Relaxed structures: I4/mcm V5Si3(100) on Fm-3m Cu(111)

2 cells of V5Si3(100) on 15 of Cu(111), with [001] along [3-41]; the film is strained by −0.9% and −4.7% in the plane and +1.6% along its normal. The learned potential PET-MAD placed the film on the substrate, for up to three pairs of terminations. DFT then relaxed up to 6 Å on each side of the interface, with the rest of the substrate held and the rest of the film rigid, and the same atoms of each slab alone.

The interface (90 Cu, 36 Si and 60 V atoms), relaxed in r2SCAN+rVV10:
186
Lattice="-2.5239 8.7432 0 -8.8338 -2.1858 0 0 0 40.32" pbc="T T F"
Cu -7.571 -1.462 7.454
Cu -8.833 0.724 7.454
Cu -6.309 0.724 7.454
Cu -3.785 0.724 7.454
Cu -1.261 0.724 7.454
Cu -10.095 2.909 7.454
Cu -7.571 2.909 7.454
Cu -5.047 2.909 7.454
Cu -2.523 2.909 7.454
Cu -8.833 5.095 7.454
Cu -6.309 5.095 7.454
Cu -3.785 5.095 7.454
Cu -7.571 7.281 7.454
Cu -5.047 7.281 7.454
Cu -2.523 7.281 7.454
Cu -8.834 -0.734 9.481
Cu -6.31 -0.734 9.481
Cu -3.786 -0.734 9.481
Cu -7.572 1.452 9.481
Cu -5.048 1.452 9.481
Cu -2.524 1.452 9.481
Cu -8.834 3.638 9.481
Cu -6.31 3.638 9.481
Cu -3.786 3.638 9.481
Cu -1.262 3.638 9.481
Cu -10.096 5.823 9.481
Cu -7.572 5.824 9.481
Cu -5.048 5.824 9.481
Cu -2.524 5.824 9.481
Cu -3.786 8.009 9.481
Cu -8.829 -2.184 11.514
Cu -7.567 0.002 11.514
Cu -5.043 0.002 11.514
Cu -2.519 0.002 11.514
Cu -8.829 2.188 11.514
Cu -6.305 2.188 11.514
Cu -3.781 2.188 11.514
Cu -1.257 2.188 11.514
Cu -10.091 4.374 11.514
Cu -7.567 4.374 11.514
Cu -5.043 4.374 11.514
Cu -2.519 4.374 11.514
Cu -8.829 6.559 11.514
Cu -6.305 6.559 11.514
Cu -3.781 6.559 11.514
Cu -8.797 0.734 13.548
Cu -1.247 0.751 13.525
Cu -10.056 2.912 13.541
Cu -5.054 2.901 13.529
Cu -2.505 2.912 13.549
Cu -3.785 5.116 13.528
Cu -2.503 7.306 13.516
Cu -7.545 -1.466 13.555
Cu -6.314 0.717 13.564
Cu -3.762 0.707 13.575
Cu -7.56 2.903 13.634
Cu -8.799 5.072 13.574
Cu -6.304 5.08 13.581
Cu -7.555 7.273 13.593
Cu -5.058 7.273 13.563
Cu -5.061 1.428 15.539
Cu -3.81 3.671 15.485
Cu -2.465 5.863 15.475
Cu -3.795 8.052 15.483
Cu -8.794 -0.693 15.555
Cu -6.294 -0.742 15.62
Cu -2.474 1.452 15.613
Cu -1.192 3.629 15.559
Cu -10.019 5.789 15.568
Cu -5.089 5.797 15.62
Cu -3.769 -0.761 15.71
Cu -7.565 1.457 15.718
Cu -6.276 3.62 15.677
Cu -7.549 5.818 15.661
Cu -8.835 3.608 15.758
Cu -3.812 2.237 17.415
Cu -2.499 4.402 17.355
Cu -11.311 6.557 17.393
Cu -3.74 6.608 17.359
Cu -7.547 -0.059 17.729
Cu -5.045 0.075 17.685
Cu -6.261 2.181 17.744
Cu -1.179 2.283 17.747
Cu -7.509 4.401 17.687
Cu -8.808 6.59 17.722
Cu -2.532 -0.019 17.791
Cu -10.121 4.41 17.945
Cu -4.946 4.403 17.94
Cu -6.333 6.526 18.217
Cu -8.711 2.294 18.258
V -0.731 0.248 19.598
V -2.924 2.034 19.597
V -2.095 4.599 19.64
V -4.091 6.413 19.639
V -5.332 -0.866 19.94
V -7.135 0.938 19.949
V -6.593 3.508 19.917
V -8.422 5.306 19.913
Si -2.993 -0.355 20.337
Si -9.487 0.447 20.318
Si -4.299 4.016 20.413
Si -10.717 4.811 20.412
V -7.888 -1.514 21.226
V -4.591 1.598 21.232
V -9.136 2.832 21.178
V -5.87 5.992 21.18
Si -6.237 0.039 22.045
V -1.821 1.138 21.996
Si -6.867 2.228 21.975
V -2.448 3.316 21.988
Si -7.503 4.411 22.016
V -3.086 5.504 22.029
Si -8.138 6.594 21.971
V -3.723 7.697 21.989
V -3.93 -0.568 22.713
V -8.55 0.646 22.707
V -5.208 3.812 22.74
V -9.799 5.013 22.737
Si -8.877 -1.75 23.562
Si -3.601 1.832 23.563
Si -10.13 2.615 23.552
Si -4.873 6.21 23.552
V -6.574 -1.245 24.112
V -5.903 1.325 24.113
V -7.834 3.129 24.106
V -7.17 5.694 24.105
V -2.158 -0.147 24.632
V -1.487 2.417 24.633
V -3.419 4.228 24.633
V -2.751 6.785 24.633
Si -4.462 -0.676 25.155
Si -8.016 0.754 25.152
Si -5.724 3.696 25.155
Si -9.278 5.125 25.152
V -8.346 -1.646 26.035
V -4.134 1.727 26.034
V -9.608 2.726 26.035
V -5.396 6.098 26.034
V -6.241 0.041 26.716
Si -1.821 1.134 26.733
Si -2.454 3.319 26.75
V -7.503 4.413 26.716
Si -3.083 5.505 26.733
Si -3.716 7.691 26.75
V -6.873 2.227 26.765
V -8.135 6.599 26.765
V -3.502 -0.458 27.447
V -8.977 0.543 27.448
V -4.764 3.913 27.447
V -10.239 4.915 27.448
Si -7.367 -1.423 28.298
Si -5.113 1.508 28.298
Si -8.629 2.948 28.298
Si -6.375 5.88 28.298
V -0.834 0.22 28.835
V -2.811 2.043 28.837
V -2.096 4.592 28.835
V -4.073 6.415 28.837
V -5.288 -0.877 29.439
V -7.193 0.96 29.439
V -6.55 3.495 29.439
V -8.455 5.332 29.439
Si -2.96 -0.338 29.882
Si -9.518 0.415 29.883
Si -4.222 4.034 29.882
Si -10.78 4.786 29.883
V -7.847 -1.527 30.66
V -4.635 1.605 30.662
V -9.109 2.845 30.66
V -5.897 5.977 30.662
V -2.453 3.319 31.445
V -3.715 7.691 31.445
V -1.821 1.132 31.507
V -3.083 5.504 31.507
Si -6.872 2.226 31.638
Si -8.134 6.598 31.638
Si -6.242 0.04 31.684
Si -7.504 4.411 31.684
V -3.825 -0.522 32.184
V -8.657 0.603 32.182
V -5.087 3.85 32.184
V -9.919 4.975 32.182
Si -8.702 -1.76 32.947
Si -3.776 1.84 32.945
Si -9.964 2.612 32.947
Si -5.038 6.212 32.945

The strained slab of I4/mcm V5Si3(100) alone (36 Si and 60 V atoms), relaxed in r2SCAN+rVV10:
96
Lattice="-2.5239 8.7432 0 -8.8338 -2.1858 0 0 0 26.88" pbc="T T F"
V -0.737 0.236 6.743
V -2.898 2.025 6.743
V -1.999 4.608 6.744
V -4.16 6.396 6.743
V -5.278 -0.843 7.211
V -7.19 0.918 7.211
V -6.54 3.529 7.211
V -8.452 5.29 7.211
Si -2.959 -0.352 7.496
Si -9.509 0.428 7.495
Si -4.221 4.019 7.496
Si -10.772 4.799 7.495
V -7.899 -1.52 8.338
V -4.569 1.595 8.338
V -9.161 2.851 8.338
V -5.831 5.967 8.338
V -2.448 3.316 9.142
V -3.71 7.688 9.142
Si -6.234 0.037 9.234
V -1.817 1.131 9.162
Si -6.865 2.224 9.173
Si -7.496 4.409 9.234
V -3.079 5.502 9.162
Si -8.127 6.595 9.173
V -3.904 -0.564 9.874
V -8.564 0.64 9.873
V -5.166 3.807 9.874
V -9.826 5.011 9.873
Si -8.873 -1.758 10.716
Si -3.595 1.834 10.716
Si -10.135 2.614 10.716
Si -4.857 6.205 10.716
V -6.579 -1.249 11.284
V -5.889 1.323 11.284
V -7.841 3.123 11.284
V -7.151 5.695 11.284
V -2.156 -0.148 11.799
V -1.478 2.41 11.799
V -3.418 4.224 11.799
V -2.74 6.782 11.799
Si -4.457 -0.679 12.32
Si -8.01 0.751 12.318
Si -5.719 3.693 12.32
Si -9.272 5.122 12.318
V -8.34 -1.649 13.2
V -4.128 1.724 13.2
V -9.602 2.723 13.2
V -5.39 6.095 13.2
V -6.235 0.038 13.881
Si -1.816 1.131 13.898
V -6.867 2.224 13.931
Si -2.449 3.316 13.915
V -7.497 4.41 13.881
Si -3.078 5.502 13.898
V -8.129 6.596 13.931
Si -3.711 7.688 13.915
V -3.496 -0.461 14.613
V -8.971 0.54 14.613
V -4.758 3.91 14.613
V -10.233 4.912 14.613
Si -7.362 -1.426 15.464
Si -5.107 1.506 15.463
Si -8.624 2.946 15.464
Si -6.369 5.877 15.463
V -0.828 0.217 16.001
V -2.805 2.041 16.003
V -2.09 4.589 16.001
V -4.068 6.412 16.003
V -5.283 -0.879 16.605
V -7.187 0.957 16.604
V -6.545 3.492 16.605
V -8.449 5.329 16.604
Si -2.955 -0.34 17.047
Si -9.513 0.412 17.048
Si -4.217 4.031 17.047
Si -10.775 4.784 17.048
V -7.841 -1.53 17.826
V -4.629 1.602 17.827
V -9.103 2.842 17.826
V -5.891 5.974 17.827
V -2.447 3.316 18.611
V -3.709 7.688 18.611
V -1.815 1.129 18.672
V -3.077 5.501 18.672
Si -6.236 0.037 18.849
Si -6.867 2.223 18.804
Si -7.498 4.408 18.849
Si -8.128 6.595 18.804
V -3.82 -0.525 19.349
V -8.651 0.601 19.348
V -5.082 3.847 19.349
V -9.913 4.972 19.348
Si -8.697 -1.763 20.112
Si -3.77 1.838 20.11
Si -9.958 2.609 20.112
Si -5.032 6.209 20.11

The interface (90 Cu, 36 Si and 60 V atoms), relaxed in r2SCAN+rVV10:
186
Lattice="-2.5239 8.7432 0 -8.8338 -2.1858 0 0 0 38.4" pbc="T T F"
Cu -7.571 -1.462 6.653
Cu -8.833 0.724 6.653
Cu -6.309 0.724 6.653
Cu -3.785 0.724 6.653
Cu -1.261 0.724 6.653
Cu -10.095 2.909 6.653
Cu -7.571 2.909 6.653
Cu -5.047 2.909 6.653
Cu -2.523 2.909 6.653
Cu -8.833 5.095 6.653
Cu -6.309 5.095 6.653
Cu -3.785 5.095 6.653
Cu -7.571 7.281 6.653
Cu -5.047 7.281 6.653
Cu -2.523 7.281 6.653
Cu -8.834 -0.734 8.68
Cu -6.31 -0.734 8.68
Cu -3.786 -0.734 8.68
Cu -7.572 1.452 8.68
Cu -5.048 1.452 8.68
Cu -2.524 1.452 8.68
Cu -8.834 3.638 8.68
Cu -6.31 3.638 8.68
Cu -3.786 3.638 8.68
Cu -1.262 3.638 8.68
Cu -10.096 5.823 8.68
Cu -7.572 5.824 8.68
Cu -5.048 5.824 8.68
Cu -2.524 5.824 8.68
Cu -3.786 8.009 8.68
Cu -8.829 -2.184 10.713
Cu -7.567 0.002 10.713
Cu -5.043 0.002 10.713
Cu -2.519 0.002 10.713
Cu -8.829 2.188 10.713
Cu -6.305 2.188 10.713
Cu -3.781 2.188 10.713
Cu -1.257 2.188 10.713
Cu -10.091 4.374 10.713
Cu -7.567 4.374 10.713
Cu -5.043 4.374 10.713
Cu -2.519 4.374 10.713
Cu -8.829 6.559 10.713
Cu -6.305 6.559 10.713
Cu -3.781 6.559 10.713
Cu -7.549 -1.473 12.733
Cu -8.803 0.707 12.741
Cu -6.306 0.762 12.742
Cu -10.081 2.915 12.748
Cu -5.02 2.913 12.719
Cu -8.819 5.074 12.74
Cu -6.277 5.12 12.717
Cu -7.553 7.318 12.744
Cu -3.763 0.711 12.774
Cu -1.255 0.725 12.783
Cu -7.585 2.901 12.768
Cu -2.522 2.908 12.785
Cu -3.788 5.103 12.806
Cu -5.046 7.274 12.822
Cu -2.521 7.29 12.755
Cu -6.303 -0.628 14.721
Cu -1.18 3.628 14.729
Cu -6.295 3.691 14.663
Cu -7.532 5.863 14.674
Cu -8.763 -0.752 14.793
Cu -5.004 1.484 14.759
Cu -10.03 5.798 14.771
Cu -2.47 5.839 14.776
Cu -3.784 7.997 14.826
Cu -3.78 -0.754 14.948
Cu -2.536 1.438 14.852
Cu -7.578 1.46 14.905
Cu -8.805 3.626 14.915
Cu -3.84 3.629 14.855
Cu -5.067 5.807 14.992
Cu -6.165 2.463 16.65
Cu -2.427 4.258 16.632
Cu -8.668 6.776 16.607
Cu -1.194 2.2 16.726
Cu -7.341 4.574 16.706
Cu -11.23 6.441 16.762
Cu -3.605 6.482 16.844
Cu -5.041 0.197 16.857
Cu -2.448 -0.037 17.014
Cu -7.61 -0.1 17.121
Cu -3.692 2.197 17.108
Cu -9.816 4.539 17.113
Cu -8.774 2.242 17.252
Cu -4.863 4.438 17.337
Cu -6.138 6.641 17.558
Si -0.786 0.895 18.528
Si -6.82 1.531 18.537
Si -2.063 5.264 18.535
Si -8.209 5.811 18.517
V -5.575 -0.502 19.224
V -2.088 2.884 19.192
V -6.83 3.899 19.212
V -3.348 7.262 19.234
Si -3.852 1.208 19.664
Si -4.463 3.39 19.664
Si -5.076 5.578 19.721
Si -5.712 7.778 19.715
V -10.152 6.671 19.851
V -8.258 0.146 19.972
V -8.872 2.305 19.986
V -9.514 4.455 20.039
V -1.641 0.62 20.727
V -6.033 1.816 20.745
V -2.882 4.97 20.742
V -7.299 6.181 20.71
Si -6.488 -0.615 21.508
Si -1.214 3.018 21.527
Si -7.706 3.774 21.541
Si -2.459 7.415 21.524
V -3.532 2.466 21.946
V -4.159 -0.057 21.956
V -5.393 4.318 21.954
V -4.779 6.846 21.958
V -8.609 -1.152 22.567
V -7.909 1.381 22.57
V -9.854 3.22 22.571
V -9.158 5.763 22.565
Si -2.076 0.486 23.107
Si -5.603 1.937 23.117
Si -3.327 4.855 23.117
Si -6.856 6.296 23.101
V -5.939 -0.478 23.971
V -1.728 2.894 23.971
V -7.201 3.893 23.971
V -2.99 7.266 23.971
Si -8.249 0.116 24.67
V -3.834 1.209 24.653
Si -8.882 2.301 24.686
V -4.467 3.395 24.702
Si -9.511 4.487 24.67
V -5.096 5.58 24.653
Si -10.144 6.673 24.686
V -5.729 7.767 24.702
V -1.096 0.71 25.384
V -6.571 1.711 25.385
V -2.358 5.081 25.384
V -7.833 6.083 25.385
Si -4.979 -0.259 26.266
Si -2.687 2.68 26.265
Si -6.241 4.112 26.266
Si -3.949 7.052 26.265
V -7.27 -0.796 26.785
V -9.229 1.026 26.786
V -8.532 3.576 26.785
V -10.491 5.397 26.786
V -2.844 0.303 27.262
V -4.823 2.116 27.261
V -4.106 4.675 27.262
V -6.085 6.488 27.261
Si -0.559 0.83 27.858
Si -7.107 1.584 27.861
Si -1.821 5.202 27.858
Si -8.369 5.956 27.861
V -5.545 -0.386 28.683
V -2.121 2.803 28.685
V -6.807 3.986 28.683
V -3.383 7.174 28.685
Si -3.835 1.208 29.345
Si -4.462 3.395 29.308
Si -5.096 5.58 29.345
Si -5.724 7.766 29.308
V -8.882 2.301 29.419
V -10.144 6.673 29.419
V -8.252 0.114 29.477
V -9.514 4.486 29.477
V -1.558 0.602 30.211
V -6.108 1.818 30.213
V -2.82 4.973 30.211
V -7.37 6.189 30.213
Si -6.437 -0.6 31.055
Si -1.23 3.02 31.056
Si -7.699 3.772 31.055
Si -2.492 7.391 31.056
V -4.111 -0.074 31.344
V -3.557 2.484 31.343
V -5.373 4.298 31.344
V -4.818 6.855 31.343
V -8.699 -1.155 31.815
V -7.805 1.39 31.817
V -9.961 3.216 31.815
V -9.067 5.762 31.817

The strained slab of I4/mcm V5Si3(100) alone (36 Si and 60 V atoms), relaxed in r2SCAN+rVV10:
96
Lattice="-2.5239 8.7432 0 -8.8338 -2.1858 0 0 0 26.88" pbc="T T F"
Si -0.781 0.826 6.74
Si -6.903 1.621 6.739
Si -2.043 5.197 6.74
Si -8.165 5.992 6.739
V -5.619 -0.4 7.529
V -2.066 2.847 7.529
V -6.881 3.971 7.529
V -3.328 7.218 7.529
Si -3.842 1.223 8.039
Si -4.473 3.409 7.971
Si -5.104 5.594 8.039
Si -5.735 7.78 7.971
V -8.259 0.13 8.203
V -8.89 2.316 8.151
V -9.521 4.502 8.203
V -10.152 6.687 8.151
V -1.635 0.62 9.032
V -6.05 1.825 9.032
V -2.896 4.992 9.032
V -7.312 6.197 9.032
Si -6.496 -0.592 9.806
Si -1.188 3.038 9.805
Si -7.758 3.779 9.806
Si -2.45 7.41 9.805
V -4.16 -0.048 10.259
V -3.525 2.494 10.26
V -5.422 4.323 10.259
V -4.787 6.866 10.26
V -8.624 -1.152 10.857
V -7.894 1.411 10.857
V -9.886 3.22 10.857
V -9.156 5.783 10.857
Si -2.085 0.502 11.407
Si -5.599 1.943 11.407
Si -3.347 4.873 11.407
Si -6.861 6.315 11.407
V -5.948 -0.464 12.267
V -1.736 2.909 12.267
V -7.21 3.908 12.267
V -2.998 7.28 12.267
V -3.843 1.223 12.949
V -5.105 5.595 12.949
Si -8.257 0.13 12.966
Si -8.89 2.316 12.982
V -4.475 3.409 12.998
Si -9.519 4.501 12.966
Si -10.152 6.687 12.982
V -5.737 7.781 12.998
V -1.104 0.724 13.68
V -6.579 1.725 13.681
V -2.366 5.095 13.68
V -7.841 6.097 13.681
Si -4.987 -0.245 14.562
Si -2.695 2.694 14.561
Si -6.249 4.127 14.562
Si -3.957 7.066 14.561
V -7.278 -0.782 15.081
V -9.238 1.04 15.082
V -8.54 3.59 15.081
V -10.499 5.411 15.082
V -2.852 0.317 15.558
V -4.831 2.13 15.557
V -4.114 4.689 15.558
V -6.093 6.502 15.557
Si -0.567 0.844 16.154
Si -7.115 1.599 16.157
Si -1.829 5.216 16.154
Si -8.377 5.97 16.157
V -5.553 -0.372 16.979
V -2.129 2.817 16.981
V -6.816 4 16.979
V -3.391 7.188 16.981
Si -3.843 1.222 17.641
Si -4.47 3.409 17.604
Si -5.105 5.594 17.641
Si -5.732 7.78 17.604
V -8.89 2.316 17.715
V -10.153 6.687 17.715
V -8.26 0.129 17.773
V -9.522 4.5 17.773
V -1.567 0.616 18.507
V -6.116 1.832 18.509
V -2.829 4.987 18.507
V -7.378 6.204 18.509
Si -6.445 -0.586 19.351
Si -1.239 3.034 19.352
Si -7.707 3.786 19.351
Si -2.501 7.405 19.352
V -4.119 -0.06 19.64
V -3.565 2.498 19.639
V -5.381 4.312 19.64
V -4.827 6.87 19.639
V -8.707 -1.141 20.111
V -7.813 1.405 20.113
V -9.969 3.231 20.111
V -9.075 5.776 20.113

The interface (90 Cu, 36 Si and 60 V atoms), relaxed in r2SCAN+rVV10:
186
Lattice="-2.5239 8.7432 0 -8.8338 -2.1858 0 0 0 40.32" pbc="T T F"
Cu -7.571 -1.462 7.265
Cu -8.833 0.724 7.265
Cu -6.309 0.724 7.265
Cu -3.785 0.724 7.265
Cu -1.261 0.724 7.265
Cu -10.095 2.909 7.265
Cu -7.571 2.909 7.265
Cu -5.047 2.909 7.265
Cu -2.523 2.909 7.265
Cu -8.833 5.095 7.265
Cu -6.309 5.095 7.265
Cu -3.785 5.095 7.265
Cu -7.571 7.281 7.265
Cu -5.047 7.281 7.265
Cu -2.523 7.281 7.265
Cu -8.834 -0.734 9.292
Cu -6.31 -0.734 9.292
Cu -3.786 -0.734 9.292
Cu -7.572 1.452 9.292
Cu -5.048 1.452 9.292
Cu -2.524 1.452 9.292
Cu -8.834 3.638 9.292
Cu -6.31 3.638 9.292
Cu -3.786 3.638 9.292
Cu -1.262 3.638 9.292
Cu -10.096 5.823 9.292
Cu -7.572 5.824 9.292
Cu -5.048 5.824 9.292
Cu -2.524 5.824 9.292
Cu -3.786 8.009 9.292
Cu -8.829 -2.184 11.325
Cu -7.567 0.002 11.325
Cu -5.043 0.002 11.325
Cu -2.519 0.002 11.325
Cu -8.829 2.188 11.325
Cu -6.305 2.188 11.325
Cu -3.781 2.188 11.325
Cu -1.257 2.188 11.325
Cu -10.091 4.374 11.325
Cu -7.567 4.374 11.325
Cu -5.043 4.374 11.325
Cu -2.519 4.374 11.325
Cu -8.829 6.559 11.325
Cu -6.305 6.559 11.325
Cu -3.781 6.559 11.325
Cu -7.501 -1.476 13.307
Cu -1.278 0.742 13.313
Cu -8.794 0.763 13.298
Cu -2.544 2.902 13.343
Cu -10.086 2.981 13.301
Cu -3.822 0.688 13.43
Cu -7.518 2.878 13.402
Cu -5.042 2.878 13.437
Cu -8.765 5.086 13.358
Cu -6.285 5.053 13.437
Cu -3.767 5.105 13.397
Cu -5.086 7.255 13.36
Cu -2.51 7.31 13.355
Cu -6.298 0.707 13.476
Cu -7.551 7.255 13.458
Cu -8.718 -0.705 15.166
Cu -1.235 3.752 15.18
Cu -9.952 5.816 15.34
Cu -3.87 8.027 15.267
Cu -2.571 1.426 15.374
Cu -8.739 3.603 15.357
Cu -3.778 3.625 15.437
Cu -2.474 5.91 15.43
Cu -6.254 -0.743 15.542
Cu -5.04 5.806 15.468
Cu -3.8 -0.765 15.614
Cu -7.597 1.458 15.621
Cu -6.278 3.604 15.605
Cu -7.502 5.755 15.561
Cu -5.076 1.455 15.665
Cu -0.023 0.044 17.028
Cu -1.098 2.317 16.956
Cu -2.33 4.342 17.268
Cu -9.695 4.387 17.366
Cu -3.795 6.708 17.368
Cu -7.539 -0.069 17.57
Cu -3.558 2.187 17.605
Cu -4.849 4.442 17.594
Cu -8.586 6.601 17.614
Cu -2.51 0.019 17.654
Cu -6.211 6.519 17.704
Cu -4.999 0.095 17.779
Cu -6.483 2.287 17.794
V -9.05 1.861 18.771
V -0.994 1.47 19.078
V -2.44 5.874 19.115
V -10.493 6.215 19.122
Cu -6.762 4.593 19.244
Cu -4.827 2.938 19.492
Si -2.531 3.429 19.634
Si -9.003 4.227 19.749
Si -4.019 7.796 19.762
Si -7.576 -0.108 19.871
V -2.859 1.086 20.632
V -7.561 2.258 20.695
V -4.101 5.393 20.684
V -8.772 6.583 20.711
Si -6.416 6.038 21.149
Si -4.541 -0.542 21.181
Si -5.232 1.598 21.27
V -8.97 -1.635 21.411
V -9.579 0.55 21.357
V -10.233 2.734 21.381
Si -5.828 3.826 21.397
V -10.872 4.919 21.4
V -3.519 3.206 22.069
V -8.087 4.449 22.101
V -4.815 7.605 22.117
V -6.803 0.036 22.162
Si -1.914 1.259 22.947
Si -8.471 2.04 22.971
Si -3.174 5.604 22.968
Si -9.724 6.392 22.975
V -4.231 0.723 23.428
V -7.391 6.931 23.406
V -6.149 2.532 23.469
V -5.501 5.135 23.451
V -8.63 -0.355 24.019
V -1.74 3.634 24.018
V -9.899 4.011 24.018
V -3.008 8.01 24.024
Si -6.314 0.164 24.55
Si -4.053 3.124 24.516
Si -7.587 4.544 24.527
Si -5.318 7.491 24.534
V -2.447 1.143 25.415
V -7.921 2.142 25.415
V -3.709 5.515 25.415
V -9.183 6.514 25.415
Si -8.969 -1.635 26.114
V -4.554 -0.542 26.097
Si -9.602 0.55 26.13
V -5.187 1.644 26.146
Si -10.231 2.736 26.114
V -5.816 3.829 26.097
Si -10.864 4.922 26.13
V -6.449 6.015 26.146
V -7.291 -0.04 26.829
V -3.078 3.33 26.828
V -8.553 4.332 26.829
V -4.34 7.702 26.828
Si -3.428 0.929 27.697
Si -6.942 2.361 27.697
Si -4.69 5.301 27.697
Si -8.204 6.733 27.697
V -1.126 1.457 28.206
V -9.242 1.825 28.206
V -2.388 5.828 28.206
V -10.505 6.196 28.206
V -5.508 0.372 28.83
V -4.862 2.916 28.83
V -6.77 4.744 28.83
V -6.124 7.288 28.83
Si -7.846 -0.164 29.24
Si -2.523 3.443 29.238
Si -9.108 4.208 29.24
Si -3.785 7.815 29.238
V -2.908 1.031 30.1
V -7.462 2.253 30.1
V -4.17 5.403 30.1
V -8.724 6.624 30.1
V -9.602 0.548 30.833
V -10.864 4.919 30.833
V -8.971 -1.639 30.886
V -10.233 2.733 30.886
Si -5.185 1.643 31.023
Si -6.447 6.014 31.023
Si -4.554 -0.542 31.086
Si -5.816 3.83 31.086
V -6.95 0.02 31.501
V -3.419 3.264 31.501
V -8.212 4.392 31.501
V -4.681 7.636 31.501
Si -2.093 1.243 32.47
Si -8.276 2.04 32.469
Si -3.354 5.615 32.47
Si -9.538 6.412 32.469
V -8.576 -0.409 33.179
V -1.793 3.694 33.18
V -9.838 3.963 33.179
V -3.055 8.065 33.18

The strained slab of I4/mcm V5Si3(100) alone (36 Si and 60 V atoms), relaxed in r2SCAN+rVV10:
96
Lattice="-2.5239 8.7432 0 -8.8338 -2.1858 0 0 0 28" pbc="T T F"
V -1.175 1.49 6.881
V -9.196 1.797 6.882
V -2.437 5.862 6.881
V -10.458 6.169 6.882
Si -7.718 -0.147 7.648
Si -2.653 3.434 7.648
Si -8.98 4.225 7.648
Si -3.915 7.805 7.648
V -2.763 1.076 8.608
V -7.607 2.211 8.608
V -4.025 5.447 8.608
V -8.869 6.583 8.608
Si -5.185 1.644 8.943
Si -6.447 6.015 8.943
Si -4.554 -0.542 9.043
Si -5.816 3.829 9.043
V -8.971 -1.635 9.298
V -9.602 0.551 9.275
V -10.233 2.736 9.298
V -10.864 4.923 9.275
V -6.819 0.069 9.982
V -3.551 3.218 9.983
V -8.081 4.441 9.982
V -4.813 7.59 9.983
Si -1.897 1.245 10.873
Si -8.473 2.043 10.873
Si -3.16 5.616 10.873
Si -9.735 6.414 10.873
V -4.244 0.738 11.267
V -6.126 2.549 11.266
V -5.506 5.11 11.267
V -7.388 6.921 11.266
V -8.624 -0.348 11.902
V -1.746 3.635 11.902
V -9.886 4.024 11.902
V -3.008 8.007 11.902
Si -6.31 0.168 12.398
Si -4.06 3.118 12.399
Si -7.572 4.54 12.398
Si -5.322 7.49 12.399
V -2.448 1.144 13.293
V -7.922 2.143 13.294
V -3.71 5.515 13.293
V -9.184 6.514 13.294
Si -8.969 -1.635 13.992
V -4.555 -0.542 13.975
Si -9.602 0.55 14.008
V -5.187 1.644 14.024
Si -10.231 2.736 13.992
V -5.817 3.83 13.975
Si -10.864 4.922 14.008
V -6.449 6.016 14.024
V -7.291 -0.04 14.707
V -3.078 3.33 14.706
V -8.553 4.332 14.707
V -4.34 7.702 14.706
Si -3.428 0.93 15.575
Si -6.942 2.361 15.576
Si -4.69 5.301 15.575
Si -8.204 6.733 15.576
V -1.126 1.457 16.084
V -9.243 1.825 16.084
V -2.388 5.829 16.084
V -10.505 6.197 16.084
V -5.509 0.372 16.708
V -4.863 2.917 16.708
V -6.771 4.744 16.708
V -6.125 7.288 16.708
Si -7.846 -0.163 17.119
Si -2.524 3.444 17.117
Si -9.108 4.208 17.119
Si -3.786 7.815 17.117
V -2.908 1.032 17.979
V -7.463 2.253 17.978
V -4.17 5.403 17.979
V -8.725 6.625 17.978
V -9.602 0.548 18.711
V -10.864 4.92 18.711
V -8.972 -1.638 18.764
V -10.234 2.733 18.764
Si -5.185 1.643 18.901
Si -6.447 6.015 18.901
Si -4.555 -0.542 18.964
Si -5.817 3.83 18.964
V -6.95 0.021 19.379
V -3.419 3.265 19.379
V -8.212 4.392 19.379
V -4.681 7.636 19.379
Si -2.093 1.244 20.348
Si -8.276 2.04 20.347
Si -3.355 5.615 20.348
Si -9.538 6.412 20.347
V -8.577 -0.408 21.058
V -1.793 3.694 21.058
V -9.839 3.963 21.058
V -3.055 8.066 21.058
